Relaxed structures from a DFT study of an As dangling bond (backed by one As, one Ga and one In) near the interface of Al2O3 on As-terminated In0.5Ga0.5As(001)

They can include metastable forms and reference structures, such as a clean host or a free molecule. Learned potentials proposed many of the starting structures, and made any amorphous part.

A reaction's end (Al58As56Ga24H5In24O82, net moment 1 μB), relaxed in r2SCAN:
249
Lattice="11.849 0 0 0 11.7451 0 -0.5169 -0.4714 31.2563" pbc="T T T"
As 1.057 0.863 0.189
As 4.078 4.68 0.181
As 7.886 2.032 0.263
As 8.047 7.654 0.275
As 10.571 4.814 0.379
H 5.164 5.719 0.427
As 9.384 9.703 0.443
As 0.554 6.534 0.471
As 3.947 9.87 0.646
In 11.688 2.75 1.568
In 5.694 2.915 1.643
In 5.903 8.539 1.713
Ga 2.59 11.603 1.749
Ga 2.488 5.664 1.824
In 11.386 8.675 1.824
Ga 8.504 11.575 1.806
Ga 8.938 5.89 1.877
As 10.008 1.341 3.103
As 4.094 1.352 3.091
As 7.322 4.384 3.117
As 4.031 7.173 3.123
As 1.3 10.066 3.209
As 1.345 4.087 3.292
As 7.198 10.135 3.341
As 10.063 7.243 3.539
Ga 8.632 2.807 4.583
In 11.56 11.601 4.641
Ga 2.791 2.745 4.708
In 5.657 5.732 4.651
Ga 2.714 8.642 4.66
In 5.583 11.641 4.707
In 11.665 5.622 4.78
Ga 8.618 8.72 4.825
As 1.373 1.276 6.125
As 7.282 1.343 6.097
As 4.125 4.231 6.161
As 9.969 4.204 6.163
As 1.4 7.169 6.165
As 7.217 7.204 6.178
As 4.036 10.121 6.158
As 10.027 10.169 6.212
Ga 8.641 -0.106 7.61
In 5.721 2.775 7.644
In 11.624 2.754 7.602
Ga 2.749 5.704 7.615
Ga 8.614 5.722 7.607
In 11.63 8.643 7.636
Ga 2.696 11.571 7.642
In 5.656 8.686 7.659
As 4.101 1.292 9.089
As 10.021 1.312 9.081
As 1.365 4.251 9.062
As 7.284 4.273 9.113
As 4.084 7.162 9.089
As 9.992 7.18 9.079
As 1.363 10.108 9.124
As 7.292 10.166 9.081
Ga 2.74 2.79 10.528
Ga 8.684 2.801 10.529
In 11.583 5.688 10.543
In 11.61 -0.15 10.568
In 5.717 -0.141 10.602
In 5.661 5.721 10.594
Ga 2.728 8.604 10.562
Ga 8.649 8.689 10.555
As 1.354 1.367 11.992
As 7.332 1.389 12.023
As 10.043 4.189 12.049
As 1.323 7.148 12.009
As 7.27 7.211 12.013
As 4.148 10.036 11.993
As 10.033 10.139 12.047
As 4.086 4.216 12.06
Ga 2.763 -0.17 13.305
Ga 8.629 5.695 13.404
Ga 8.728 -0.037 13.484
Ga 2.64 5.651 13.485
In -0.223 8.639 13.514
In -0.193 2.776 13.606
In 5.765 2.826 13.564
In 5.721 8.63 13.605
As 4.113 1.227 14.79
As 1.399 10.236 14.816
As 3.978 7.096 14.93
As 9.94 7.122 14.873
As 7.384 10.26 14.894
As 10.104 1.32 15.142
As 1.365 4.23 15.143
As 7.297 4.403 15.056
Ga 2.827 8.845 16.27
Ga 8.755 8.764 16.313
In 5.601 -0.213 16.381
Ga 2.765 2.505 16.415
Ga 8.683 2.913 16.466
In 11.505 5.772 16.479
In -0.11 -0.247 16.625
In 5.497 5.707 16.576
As 0.732 7.961 17.496
As 6.563 7.958 17.506
H 8.414 0.306 17.724
As 4.556 3.495 17.745
As 2.109 0.563 17.787
As 7.311 1.348 17.769
As 10.615 9.447 17.923
As 4.644 9.581 17.862
As 9.986 4.491 18.238
H 1.055 7.668 18.948
Al 3.024 3.957 19.44
O 9.631 -0.235 19.727
O 1.424 4.673 19.743
O 6.893 5.9 19.814
Al -0.149 3.754 19.851
Al 6.935 7.85 19.899
O 0.02 1.968 19.963
Al 8.647 5.709 19.965
Al 1.593 1.062 20.088
Al 7.493 1.747 20.196
O 6.965 9.627 20.159
O 4.558 0.368 20.293
O 8.792 7.486 20.388
Al 10.429 1.051 20.498
O 9.162 2.336 20.515
Al 8.363 10.671 20.507
O 2.767 2.5 20.642
O 3.842 5.169 20.552
Al 5.661 10.837 20.617
O 6.128 2.803 20.702
Al 4.526 1.977 20.755
Al 5.495 5.757 20.875
O 7.161 0.17 20.955
Al 2.151 5.849 21.038
O 5.476 7.526 21.078
O 1.168 -0.107 21.294
O 2.658 7.526 21.395
O 11.161 3.891 21.568
O 8.762 4.959 21.591
O 0.412 6.401 21.599
Al 9.875 8.247 21.645
O -0.279 8.905 21.843
O 9.153 9.869 21.869
Al 9.373 3.328 22.009
Al 4.163 8.334 21.998
O 4.769 10.048 21.999
O 10.526 0.728 22.271
O 6.268 5.138 22.398
Al 1.108 7.865 22.386
Al 0.676 10.417 22.387
O 4.441 2.669 22.488
Al 6.213 3.337 22.455
O 2.007 4.763 22.493
O 7.831 2.559 22.64
Al 0.205 4.992 22.621
Al 2.733 3.198 22.749
Al 7.96 5.901 22.913
O 9.322 7.164 22.973
O 1.972 9.406 23.017
Al 9.763 10.834 23.224
O 1.257 2.418 23.31
Al 11.438 1.804 23.357
Al 4.844 10.987 23.562
O 5.936 0.759 23.732
O 10.144 2.99 23.662
O 4.132 7.726 23.699
O 11.432 10.733 23.833
O 8.513 0.027 24.013
Al 7.521 1.486 24.015
O 3.578 0.526 24.089
O 1.26 7.316 24.091
O 7.128 7.059 24.214
O 6.151 3.163 24.305
O -0.377 5.17 24.31
Al 4.676 1.949 24.414
O 8.355 4.852 24.377
O 6.182 10.016 24.352
O 9.083 9.441 24.516
O 3.255 3.299 24.603
Al 8.846 7.72 24.609
Al 2.616 8.589 24.554
Al 5.429 7.195 24.758
O 3.821 9.977 24.823
Al 9.996 4.271 24.898
O -0.001 1.368 25.031
Al 7.753 10.458 24.969
Al 6.718 4.638 25.098
Al 1.538 2.377 25.21
O 5.153 5.491 25.242
Al 0.854 6.077 25.308
Al -0.12 -0.326 25.455
Al 3.059 -0.289 25.634
O 7.939 1.659 25.815
Al 3.646 4.624 25.775
O 1.428 10.704 25.834
O 2.516 5.9 25.918
O 9.614 6.974 25.943
Al 5.354 9.856 25.972
O 4.981 1.964 26.24
O 1.009 3.694 26.223
O 2.494 1.3 26.271
O 5.362 8.096 26.29
O 2.316 8.429 26.322
O 9.898 3.432 26.447
O 10.359 0.013 26.548
Al 9.566 1.623 26.65
O 7.116 10.266 26.593
Al 6.593 2.33 26.749
O 6.844 4.096 26.744
O 0.349 6.696 26.903
O 4.428 11.103 26.871
O 11.241 9.265 27.126
Al 10.653 7.579 27.196
Al 1.208 9.571 27.285
O 3.576 3.874 27.418
Al 3.546 2.061 27.495
Al 2.197 6.973 27.459
Al 1.124 3.68 27.96
Al 5.249 7.613 28.015
Al 10.703 10.728 28.128
O 3.879 6.524 28.24
O 0.608 11.205 28.219
Al 9.722 3.724 28.288
Al 6.788 4.843 28.34
Al 7.708 10.051 28.262
O 6.916 2.042 28.422
O 9.397 1.968 28.41
O 6.635 6.583 28.374
O 8.426 8.494 28.357
O 1.904 2.177 28.59
Al 4.782 11.251 28.628
O -0.468 4.134 28.673
O 8.499 4.934 28.737
O 1.724 5.309 28.681
O 1.819 8.448 28.659
O 9.025 11.184 28.651
O 10.365 6.789 28.789
O 4.737 9.129 28.778
O 4.47 1.362 28.876
Al 3.66 4.886 28.954
Al 8.463 6.875 29.032
O 6.54 11.188 29.012
Al 8.011 0.826 29.204
O 5.45 4.117 29.229
O 3.038 11.042 29.211
Al 1.632 0.493 29.264
Al -0.055 5.776 29.296
Al 3.106 9.273 29.538
Al 5.691 2.364 29.696
O 11.015 9.798 29.732
H 10.188 9.458 30.194
H -0.412 10.405 30.411

A reaction's end (Al58As56Ga24H5In24O82, net moment 1 μB), relaxed in r2SCAN:
249
Lattice="11.849 0 0 0 11.7451 0 -0.5169 -0.4714 31.2563" pbc="T T T"
As 1.054 0.863 0.189
As 4.078 4.681 0.182
As 7.886 2.032 0.262
As 8.047 7.656 0.275
As 10.57 4.817 0.379
H 5.163 5.72 0.425
As 9.384 9.705 0.444
As 0.554 6.536 0.471
As 3.947 9.873 0.645
In 11.689 2.753 1.567
In 5.695 2.918 1.642
In 5.903 8.544 1.713
Ga 2.59 11.607 1.748
Ga 2.489 5.668 1.824
In 11.388 8.678 1.824
Ga 8.505 11.578 1.807
Ga 8.939 5.894 1.878
As 10.009 1.346 3.103
As 4.094 1.357 3.09
As 7.322 4.389 3.116
As 4.032 7.177 3.123
As 1.301 10.07 3.209
As 1.345 4.091 3.292
As 7.198 10.14 3.341
As 10.063 7.247 3.539
Ga 8.634 2.812 4.583
In 11.562 11.607 4.641
Ga 2.793 2.751 4.708
In 5.658 5.737 4.651
Ga 2.716 8.648 4.66
In 5.584 11.648 4.707
In 11.667 5.628 4.78
Ga 8.619 8.726 4.826
As 1.375 1.282 6.125
As 7.283 1.349 6.097
As 4.127 4.237 6.161
As 9.971 4.21 6.162
As 1.402 7.175 6.165
As 7.219 7.21 6.178
As 4.038 10.127 6.158
As 10.029 10.175 6.212
Ga 8.644 -0.099 7.61
In 5.724 2.781 7.644
In 11.627 2.761 7.602
Ga 2.752 5.71 7.615
Ga 8.616 5.728 7.607
In 11.632 8.649 7.636
Ga 2.698 11.577 7.642
In 5.658 8.693 7.659
As 4.104 1.299 9.089
As 10.024 1.318 9.081
As 1.368 4.257 9.062
As 7.287 4.279 9.113
As 4.087 7.168 9.089
As 9.995 7.186 9.079
As 1.366 10.114 9.124
As 7.294 10.172 9.082
Ga 2.742 2.796 10.528
Ga 8.687 2.807 10.529
In 11.586 5.694 10.544
In 5.72 -0.135 10.602
In 11.613 -0.144 10.569
In 5.664 5.728 10.594
Ga 2.731 8.61 10.563
Ga 8.652 8.695 10.555
As 1.357 1.373 11.992
As 7.335 1.394 12.023
As 10.046 4.194 12.049
As 1.326 7.153 12.009
As 7.274 7.216 12.013
As 4.152 10.042 11.993
As 10.037 10.145 12.047
As 4.089 4.222 12.06
Ga 2.766 -0.166 13.306
Ga 8.633 5.699 13.405
Ga 8.731 -0.032 13.484
Ga 2.643 5.656 13.485
In -0.22 8.644 13.515
In -0.19 2.781 13.607
In 5.768 2.831 13.564
In 5.725 8.635 13.604
As 4.117 1.232 14.791
As 1.402 10.24 14.816
As 3.983 7.099 14.929
As 9.944 7.125 14.873
As 7.389 10.264 14.895
As 10.107 1.324 15.143
As 1.369 4.234 15.144
As 7.3 4.407 15.056
Ga 2.831 8.848 16.269
Ga 8.759 8.767 16.314
In 5.604 -0.211 16.381
Ga 2.768 2.507 16.416
Ga 8.685 2.916 16.466
In 11.508 5.774 16.481
In -0.107 -0.244 16.625
In 5.5 5.71 16.577
As 0.737 7.963 17.497
As 6.566 7.96 17.506
H 8.416 0.308 17.724
As 4.558 3.498 17.746
As 2.112 0.564 17.787
As 7.313 1.349 17.769
As 10.621 9.448 17.924
As 4.648 9.584 17.861
As 9.988 4.491 18.238
H 1.062 7.669 18.948
Al 3.022 3.954 19.44
O 9.628 -0.238 19.728
O 1.422 4.669 19.744
O 6.892 5.896 19.814
Al -0.151 3.751 19.852
Al 6.934 7.847 19.899
O 0.018 1.965 19.963
Al 8.646 5.706 19.965
Al 1.591 1.059 20.087
Al 7.492 1.744 20.197
O 6.963 9.624 20.161
O 4.556 0.365 20.293
O 8.79 7.483 20.389
Al 10.427 1.048 20.498
O 9.16 2.333 20.515
Al 8.361 10.669 20.508
O 2.765 2.497 20.642
O 3.841 5.166 20.553
Al 5.659 10.833 20.617
O 6.126 2.8 20.702
Al 4.524 1.974 20.755
Al 5.494 5.753 20.874
O 7.158 0.167 20.955
Al 2.149 5.845 21.038
O 5.474 7.522 21.077
O 1.166 -0.111 21.294
O 2.655 7.523 21.395
O 11.159 3.887 21.569
O 8.76 4.956 21.592
O 0.41 6.397 21.599
Al 9.873 8.244 21.646
O -0.281 8.902 21.843
O 9.151 9.866 21.87
Al 9.371 3.324 22.009
Al 4.16 8.331 21.998
O 4.767 10.045 21.999
O 10.524 0.725 22.271
O 6.266 5.135 22.398
Al 1.106 7.862 22.386
Al 0.675 10.413 22.387
O 4.439 2.666 22.488
Al 6.211 3.333 22.455
O 2.006 4.76 22.493
O 7.829 2.555 22.64
Al 0.203 4.989 22.621
Al 2.731 3.195 22.75
Al 7.958 5.897 22.913
O 9.32 7.161 22.974
O 1.97 9.402 23.017
Al 9.761 10.831 23.224
O 1.255 2.415 23.31
Al 11.435 1.8 23.358
Al 4.842 10.984 23.562
O 5.934 0.756 23.732
O 10.142 2.987 23.663
O 4.129 7.723 23.699
O 11.43 10.73 23.833
O 8.511 0.024 24.014
Al 7.519 1.483 24.015
O 3.576 0.523 24.09
O 1.257 7.313 24.091
O 7.126 7.056 24.214
O 6.149 3.159 24.305
O -0.379 5.167 24.311
Al 4.674 1.946 24.414
O 8.353 4.849 24.377
O 6.18 10.012 24.351
O 9.081 9.437 24.517
O 3.253 3.296 24.603
Al 8.844 7.717 24.609
Al 2.614 8.586 24.554
Al 5.427 7.192 24.758
O 3.819 9.974 24.823
Al 9.994 4.268 24.898
O -0.004 1.365 25.032
Al 7.751 10.455 24.969
Al 6.715 4.635 25.098
Al 1.536 2.373 25.21
O 5.151 5.487 25.242
Al 0.852 6.074 25.308
Al -0.122 -0.33 25.455
Al 3.057 -0.292 25.635
O 7.938 1.656 25.815
Al 3.644 4.621 25.776
O 1.426 10.701 25.834
O 2.514 5.897 25.918
O 9.611 6.971 25.944
Al 5.352 9.853 25.972
O 4.978 1.961 26.24
O 1.007 3.69 26.223
O 2.492 1.297 26.271
O 5.36 8.093 26.29
O 2.314 8.426 26.322
O 9.896 3.429 26.447
O 10.357 0.01 26.548
Al 9.564 1.62 26.65
O 7.114 10.263 26.593
Al 6.591 2.327 26.749
O 6.842 4.092 26.744
O 0.346 6.693 26.903
O 4.427 11.1 26.871
O 11.238 9.262 27.126
Al 10.651 7.576 27.196
Al 1.206 9.568 27.285
O 3.574 3.871 27.418
Al 3.544 2.058 27.495
Al 2.195 6.969 27.459
Al 1.122 3.678 27.961
Al 5.247 7.61 28.015
Al 10.701 10.725 28.128
O 3.877 6.521 28.24
O 0.606 11.202 28.219
Al 9.72 3.721 28.288
Al 6.786 4.84 28.34
Al 7.705 10.049 28.262
O 6.914 2.038 28.422
O 9.395 1.965 28.41
O 6.633 6.58 28.374
O 8.424 8.492 28.358
O 1.902 2.174 28.59
Al 4.78 11.248 28.628
O -0.47 4.131 28.674
O 8.497 4.931 28.738
O 1.722 5.306 28.681
O 1.817 8.445 28.659
O 9.023 11.181 28.651
O 10.362 6.786 28.789
O 4.735 9.126 28.778
O 4.468 1.359 28.876
Al 3.658 4.883 28.954
Al 8.461 6.872 29.032
O 6.538 11.185 29.013
Al 8.009 0.823 29.204
O 5.449 4.114 29.229
O 3.036 11.039 29.21
Al 1.63 0.491 29.264
Al -0.057 5.773 29.297
Al 3.104 9.27 29.538
Al 5.69 2.361 29.696
O 11.013 9.795 29.732
H 10.186 9.456 30.194
H -0.415 10.403 30.411

A reaction's end (Al58As56Ga24H5In24O82, net moment 1 μB), relaxed in r2SCAN:
249
Lattice="11.849 0 0 0 11.7451 0 -0.5169 -0.4714 31.2563" pbc="T T T"
As 1.089 0.907 0.229
As 7.907 2.108 0.237
As 4.105 4.698 0.18
As 8.123 7.71 0.235
As 9.591 9.778 0.325
As 10.634 4.858 0.376
H 5.194 5.744 0.381
As 0.634 6.545 0.441
As 3.836 9.749 0.621
H 2.872 8.668 1.026
In 11.771 2.815 1.577
Ga 8.574 -0.003 1.654
In 5.726 2.979 1.655
In 5.938 8.538 1.669
Ga 2.567 5.695 1.845
In 11.536 8.691 1.762
Ga 2.627 11.645 1.752
Ga 9.001 5.948 1.85
As 4.162 1.373 3.079
As 10.078 1.393 3.081
As 7.386 4.433 3.107
As 4.141 7.167 3.16
As 1.36 10.111 3.229
As 7.325 10.186 3.183
As 1.41 4.138 3.309
As 10.141 7.317 3.488
Ga 8.695 2.847 4.564
In 11.6 11.635 4.633
In 5.71 11.659 4.64
Ga 2.855 2.767 4.703
In 5.729 5.735 4.687
Ga 2.798 8.669 4.651
In 11.719 5.689 4.767
Ga 8.681 8.776 4.767
As 1.424 1.306 6.111
As 7.347 1.377 6.079
As 10.029 4.252 6.141
As 4.135 10.165 6.116
As 4.181 4.24 6.173
As 1.466 7.211 6.158
As 7.292 7.258 6.151
As 10.068 10.204 6.197
Ga 8.691 -0.072 7.602
In 5.777 2.784 7.644
In 11.676 2.792 7.585
Ga 2.801 5.729 7.607
Ga 8.673 5.766 7.591
In 5.717 8.718 7.643
In 11.68 8.677 7.62
Ga 2.769 11.601 7.611
As 4.15 1.312 9.087
As 10.072 1.348 9.067
As 1.412 4.281 9.056
As 7.337 4.306 9.092
As 4.139 7.192 9.072
As 10.047 7.214 9.071
As 1.424 10.143 9.097
As 7.341 10.198 9.075
In 11.662 -0.123 10.549
Ga 2.782 2.813 10.52
Ga 8.727 2.831 10.519
In 11.625 5.712 10.539
Ga 2.774 8.63 10.545
Ga 8.695 8.717 10.547
In 5.76 -0.123 10.602
In 5.707 5.744 10.58
As 1.392 1.392 11.985
As 7.371 1.416 12.014
As 4.125 4.242 12.049
As 10.079 4.215 12.044
As 1.365 7.175 11.996
As 7.312 7.235 12.002
As 4.186 10.058 11.988
As 10.08 10.168 12.034
Ga 2.795 -0.151 13.299
Ga 8.659 5.716 13.403
Ga 8.763 -0.016 13.476
Ga 2.672 5.672 13.476
In -0.189 8.657 13.506
In -0.165 2.794 13.601
In 5.794 2.844 13.559
In 5.755 8.645 13.597
As 4.138 1.246 14.788
As 1.428 10.255 14.809
As 4.009 7.113 14.923
As 9.972 7.141 14.87
As 7.418 10.276 14.886
As 10.127 1.34 15.139
As 1.391 4.25 15.136
As 7.319 4.422 15.052
Ga 8.784 8.781 16.313
Ga 2.851 8.858 16.262
In 5.629 -0.2 16.37
Ga 2.781 2.518 16.413
Ga 8.699 2.93 16.466
In 11.524 5.78 16.484
In -0.088 -0.234 16.616
In 5.514 5.718 16.577
As 0.759 7.971 17.491
As 6.585 7.968 17.505
H 8.427 0.323 17.729
As 2.119 0.578 17.791
As 7.321 1.362 17.764
As 4.556 3.513 17.754
As 10.645 9.46 17.924
As 4.668 9.597 17.854
As 9.983 4.495 18.232
H 1.092 7.688 18.942
Al 3 3.946 19.442
O 9.597 -0.268 19.737
O 1.396 4.654 19.743
O 6.867 5.888 19.815
Al -0.173 3.728 19.853
Al 6.91 7.834 19.905
O -0.008 1.94 19.966
Al 8.624 5.697 19.964
Al 1.569 1.039 20.098
Al 7.464 1.734 20.198
O 6.932 9.606 20.18
O 4.516 0.351 20.297
O 8.767 7.472 20.393
Al 10.401 1.02 20.502
O 9.138 2.312 20.513
Al 8.325 10.655 20.527
O 3.811 5.156 20.559
Al 5.619 10.816 20.612
O 2.738 2.488 20.652
O 6.095 2.788 20.7
Al 4.496 1.959 20.762
O 7.118 0.156 20.947
Al 5.467 5.738 20.875
Al 2.114 5.835 21.041
O 5.442 7.507 21.077
O 1.143 -0.134 21.304
O 2.617 7.513 21.403
O 11.129 3.874 21.564
O 8.733 4.94 21.587
O 0.373 6.386 21.599
Al 9.84 8.231 21.658
O -0.32 8.89 21.862
O 9.113 9.849 21.888
Al 9.343 3.306 22.004
Al 4.127 8.312 22
O 4.722 10.03 21.996
O 10.5 0.692 22.272
O 6.241 5.119 22.397
Al 1.066 7.843 22.403
Al 0.633 10.402 22.41
O 4.412 2.65 22.491
Al 6.183 3.317 22.456
O 1.969 4.745 22.491
O 7.798 2.534 22.633
Al 0.167 4.976 22.621
Al 2.697 3.178 22.737
Al 7.935 5.879 22.912
O 9.287 7.147 22.983
O 1.917 9.38 23.044
O 1.221 2.397 23.302
Al 9.724 10.804 23.25
Al 11.404 1.77 23.36
Al 4.797 10.966 23.562
O 5.897 0.737 23.737
O 10.109 2.958 23.651
O 4.093 7.707 23.7
O 11.393 10.72 23.865
O 8.467 0.005 24.016
Al 7.485 1.469 24.019
O 3.535 0.507 24.086
O 1.221 7.268 24.102
O 7.094 7.028 24.221
O 6.125 3.142 24.305
O 11.429 5.141 24.309
O 6.129 9.988 24.349
Al 4.637 1.93 24.41
O 8.329 4.827 24.37
O 9.03 9.422 24.533
O 3.219 3.288 24.593
Al 8.806 7.7 24.62
Al 2.57 8.554 24.566
Al 5.393 7.177 24.756
O 3.764 9.959 24.828
Al 9.961 4.229 24.892
O -0.037 1.361 25.039
Al 7.696 10.443 24.975
Al 6.688 4.629 25.086
Al 1.499 2.375 25.198
O 5.12 5.471 25.232
Al 0.826 6.013 25.326
Al -0.175 -0.327 25.497
Al 3.001 -0.303 25.634
O 7.906 1.638 25.82
Al 3.615 4.61 25.767
O 2.502 5.901 25.923
O 1.371 10.713 25.893
O 9.571 6.965 25.959
Al 5.294 9.842 25.973
O 4.941 1.956 26.235
O 0.986 3.718 26.2
O 2.453 1.301 26.255
O 5.318 8.078 26.283
O 2.25 8.426 26.33
O 9.869 3.4 26.443
O 10.334 -0.004 26.599
O 7.04 10.268 26.594
Al 9.529 1.584 26.678
Al 6.557 2.325 26.733
O 6.818 4.088 26.732
O 0.318 6.652 26.924
O 4.376 11.106 26.862
Al 10.627 7.551 27.203
O 11.188 9.231 27.208
Al 1.143 9.564 27.326
O 3.537 3.861 27.41
Al 3.502 2.052 27.483
Al 2.174 6.97 27.457
Al 1.096 3.67 27.947
Al 5.23 7.601 28.009
O 3.853 6.521 28.239
Al 9.694 3.722 28.273
Al 6.765 4.829 28.33
Al 7.625 10.066 28.264
Al 10.632 10.636 28.304
O 0.55 11.135 28.318
O 6.866 2.043 28.41
O 9.353 1.979 28.429
O 6.607 6.564 28.366
O 8.328 8.509 28.391
O 1.851 2.153 28.57
O 8.928 11.208 28.617
Al 4.737 11.273 28.611
O 11.354 4.133 28.651
O 8.468 4.916 28.742
O 1.71 5.284 28.68
O 1.793 8.426 28.671
O 10.316 6.77 28.786
O 4.718 9.124 28.754
O 4.42 1.373 28.874
Al 3.628 4.881 28.939
Al 8.427 6.878 29.026
O 6.47 11.203 29.039
Al 7.973 0.849 29.194
O 5.416 4.116 29.212
O 3.017 11.041 29.212
Al 1.592 0.474 29.281
Al -0.078 5.777 29.261
Al 3.093 9.272 29.505
Al 5.645 2.371 29.679
O 10.711 9.82 29.927
H 11.301 10.32 30.525
